Relaxed structures: R-3m Y2C(10-14) on Fm-3m CoSi2(110)

3 cells of Y2C(10-14) on 4 of CoSi2(110), with [20-2-1] along [1-10]; the film is strained by +1.6% and −2.0% in the plane and +0.2% along its normal. The learned potential PET-MAD placed the film on the substrate, for up to three pairs of terminations. DFT then relaxed up to 6 Å on each side of the interface, with the rest of the substrate held and the rest of the film rigid, and the same atoms of each slab alone.

The interface (15 C, 28 Co, 56 Si and 30 Y atoms), relaxed in r2SCAN+rVV10:
129
Lattice="7.5065 0 0 0 10.6159 0 0 0 38.4" pbc="T T F"
Co 3.749 0.003 7.31
Co 7.502 0.003 7.31
Co 3.749 5.311 7.31
Co 7.502 5.311 7.31
Si 1.874 1.279 7.379
Si 5.627 1.279 7.379
Si 1.873 4.032 7.374
Si 5.627 4.032 7.374
Si 1.874 6.587 7.379
Si 5.627 6.587 7.379
Si 1.873 9.34 7.374
Si 5.627 9.34 7.374
Si 0 1.322 9.153
Si 3.753 1.322 9.153
Co 1.876 2.656 9.179
Co 5.629 2.656 9.179
Si 0 3.993 9.153
Si 3.753 3.993 9.153
Si 0 6.63 9.153
Si 3.753 6.63 9.153
Co 1.876 7.964 9.179
Co 5.629 7.964 9.179
Si 0 9.3 9.153
Si 3.753 9.3 9.153
Co 3.751 0.001 11.02
Co 7.505 0.001 11.02
Co 3.751 5.309 11.02
Co 7.505 5.309 11.02
Si 1.876 1.327 11.053
Si 5.63 1.327 11.053
Si 1.876 3.986 11.055
Si 5.63 3.986 11.055
Si 1.876 6.635 11.053
Si 5.63 6.635 11.053
Si 1.876 9.294 11.055
Si 5.63 9.294 11.055
Si 0 1.327 12.904
Si 3.753 1.327 12.904
Co 1.877 2.654 12.904
Co 5.63 2.654 12.904
Si 0 3.981 12.904
Si 3.753 3.981 12.904
Si 0 6.635 12.904
Si 3.753 6.635 12.904
Co 1.877 7.962 12.904
Co 5.63 7.962 12.904
Si 0 9.289 12.904
Si 3.753 9.289 12.904
Si 1.88 6.579 14.728
Si 5.632 6.61 14.741
Si 1.88 9.344 14.729
Si 5.632 9.313 14.742
Co 3.777 0.069 14.8
Co 7.485 0.065 14.799
Si 1.879 1.344 14.793
Si 5.631 1.369 14.839
Si 5.631 3.939 14.84
Si 1.879 3.964 14.792
Co 3.777 5.239 14.798
Co 7.485 5.243 14.797
Co 1.884 7.96 16.531
Si 0.005 1.391 16.625
Si 3.754 1.39 16.645
Si 0.007 3.917 16.621
Si 3.752 3.918 16.641
Si 0.009 6.673 16.571
Si 3.76 6.673 16.567
Co 5.639 7.96 16.594
Si 0.009 9.247 16.571
Si 3.759 9.247 16.566
Co 1.874 2.654 16.7
Co 5.645 2.658 17.245
Co 0.046 5.31 18.354
Co 3.735 5.327 18.354
Si 1.89 6.667 18.395
Si 1.89 9.252 18.396
Co 0.046 10.608 18.354
Co 3.734 10.591 18.353
Si 5.639 6.729 18.461
Si 5.639 9.192 18.46
Si 1.914 1.234 18.608
Si 1.914 4.071 18.612
Si 5.621 0.963 18.965
Si 5.622 4.344 18.971
C 5.647 7.96 20.089
Y 7.435 2.652 20.353
Y 3.895 2.652 20.665
Y 7.433 6.149 20.729
Y 7.433 9.771 20.728
Y 3.879 6.166 20.802
Y 3.878 9.755 20.801
C 5.653 0.922 20.876
C 5.653 4.383 20.88
Y 5.548 0.917 23.201
Y 5.548 4.387 23.203
C 3.809 2.652 23.29
C 3.878 6.218 23.295
Y 5.536 7.96 23.272
C 3.878 9.702 23.294
Y 2.124 0.899 23.416
Y 2.124 4.404 23.416
Y 2.123 7.96 23.427
Y 3.777 2.655 25.78
Y 3.777 6.194 25.78
Y 3.777 9.732 25.78
C 2.066 0.879 25.877
C 2.066 4.417 25.877
C 2.066 7.956 25.877
Y 0.349 2.644 25.968
Y 0.349 6.183 25.968
Y 0.349 9.722 25.968
Y 2.001 0.878 28.384
Y 2.001 4.417 28.384
Y 2.001 7.955 28.384
Y 6.072 0.878 28.464
C 0.281 2.649 28.46
Y 6.072 4.417 28.464
C 0.281 6.188 28.46
Y 6.072 7.956 28.464
C 0.281 9.726 28.46
C 5.919 0.879 30.869
Y 0.137 2.645 30.9
C 5.919 4.418 30.869
Y 0.137 6.184 30.9
C 5.919 7.956 30.869
Y 0.137 9.722 30.9
Y 4.348 2.646 31.112
Y 4.348 6.185 31.112
Y 4.348 9.723 31.112

The strained slab of R-3m Y2C(10-14) alone (15 C and 30 Y atoms), relaxed in r2SCAN+rVV10:
45
Lattice="7.5065 0 0 0 10.6159 0 0 0 24" pbc="T T F"
Y 7.424 2.652 6.83
Y 7.424 6.191 6.83
Y 7.424 9.729 6.83
C 5.845 0.883 7.039
Y 4.125 2.653 7
C 5.845 4.421 7.039
Y 4.125 6.192 7
C 5.845 7.96 7.039
Y 4.125 9.73 7
Y 5.671 0.884 9.424
C 3.956 2.654 9.408
Y 5.671 4.423 9.424
C 3.956 6.192 9.408
Y 5.671 7.961 9.424
C 3.956 9.731 9.408
Y 2.215 0.885 9.508
Y 2.215 4.423 9.508
Y 2.215 7.962 9.508
Y 3.849 2.66 11.901
Y 3.849 6.198 11.901
Y 3.849 9.737 11.901
C 2.138 0.883 11.998
C 2.138 4.422 11.998
C 2.138 7.961 11.998
Y 0.422 2.649 12.089
Y 0.422 6.188 12.089
Y 0.422 9.726 12.089
Y 2.074 0.883 14.505
Y 2.074 4.422 14.505
Y 2.074 7.96 14.505
Y 6.145 0.883 14.585
C 0.353 2.654 14.581
Y 6.145 4.422 14.585
C 0.353 6.192 14.581
Y 6.145 7.96 14.585
C 0.353 9.731 14.581
C 5.992 0.884 16.99
Y 0.21 2.65 17.021
C 5.992 4.422 16.99
Y 0.21 6.188 17.021
C 5.992 7.961 16.99
Y 0.21 9.727 17.021
Y 4.421 2.651 17.233
Y 4.421 6.189 17.233
Y 4.421 9.728 17.233
